Relaxed structures: HfS3 on HfSSe

In the stack, the two sheets are strained by up to about 3% to share a cell.

The stack (Hf22S46Se10), relaxed in r2SCAN+rVV10:
78
Lattice="6.3172 0 0 -0.0518 18.0388 0 0 0 26.2718" pbc="T T F"
S 4.217 0.002 6.98
S 1.055 1.805 6.977
S 4.211 3.611 6.975
S 1.045 5.41 6.973
S 4.2 7.217 6.966
S 1.033 9.023 6.968
S 4.185 10.827 6.966
S 1.023 12.634 6.972
S 4.176 14.434 6.976
S 1.013 16.239 6.977
Hf 6.316 -0.001 8.395
Hf 3.154 1.804 8.392
Hf -0.01 3.606 8.392
Hf 3.143 5.413 8.383
Hf -0.02 7.217 8.381
Hf 3.132 9.017 8.379
Hf 6.283 10.821 8.38
Hf 3.12 12.625 8.386
Hf 6.274 14.429 8.39
Hf 3.109 16.232 8.396
Se 2.1 0.001 10.029
Se 5.257 1.806 10.031
Se 2.095 3.612 10.022
Se 5.248 5.419 10.014
Se 2.086 7.216 10.012
Se 5.232 9.021 10.009
Se 2.068 10.818 10.009
Se 5.222 12.62 10.015
Se 2.057 14.428 10.027
Se 5.213 16.231 10.029
S 3.298 1.425 13.421
S 1.597 2.608 13.442
S 5.395 4.422 13.437
S 3.705 5.622 13.426
S 1.171 7.431 13.44
S 3.273 10.444 13.423
S 1.579 11.639 13.44
S 5.379 13.453 13.448
S 3.683 14.642 13.427
S 1.146 16.452 13.418
S 5.777 17.655 13.434
S 5.799 8.63 13.455
Hf 1.409 0.51 14.967
Hf 3.501 3.519 14.967
Hf 5.598 6.524 14.973
Hf 1.383 9.534 14.972
Hf 3.479 12.542 14.969
Hf 5.574 15.551 14.969
S 5.613 2.015 15.868
S 1.394 5.022 15.868
S 3.49 8.028 15.868
S 5.588 11.035 15.869
S 1.368 14.042 15.868
S 3.464 17.048 15.867
S 2.456 2.015 16.801
S 4.551 5.021 16.802
S 0.333 8.028 16.803
S 2.431 11.035 16.802
S 4.526 14.042 16.802
S 0.308 17.048 16.802
Hf 4.566 0.513 17.701
Hf 0.346 3.519 17.701
Hf 2.442 6.526 17.702
Hf 4.54 9.532 17.702
Hf 0.32 12.539 17.701
Hf 2.417 15.545 17.701
S 0.145 1.418 19.237
S 4.77 2.612 19.24
S 2.242 4.425 19.237
S 0.549 5.619 19.24
S 4.339 7.431 19.237
S 2.647 8.625 19.24
S 0.119 10.438 19.237
S 4.744 11.632 19.24
S 2.216 13.444 19.237
S 0.524 14.638 19.24
S 4.313 16.451 19.237
S 2.621 17.645 19.24
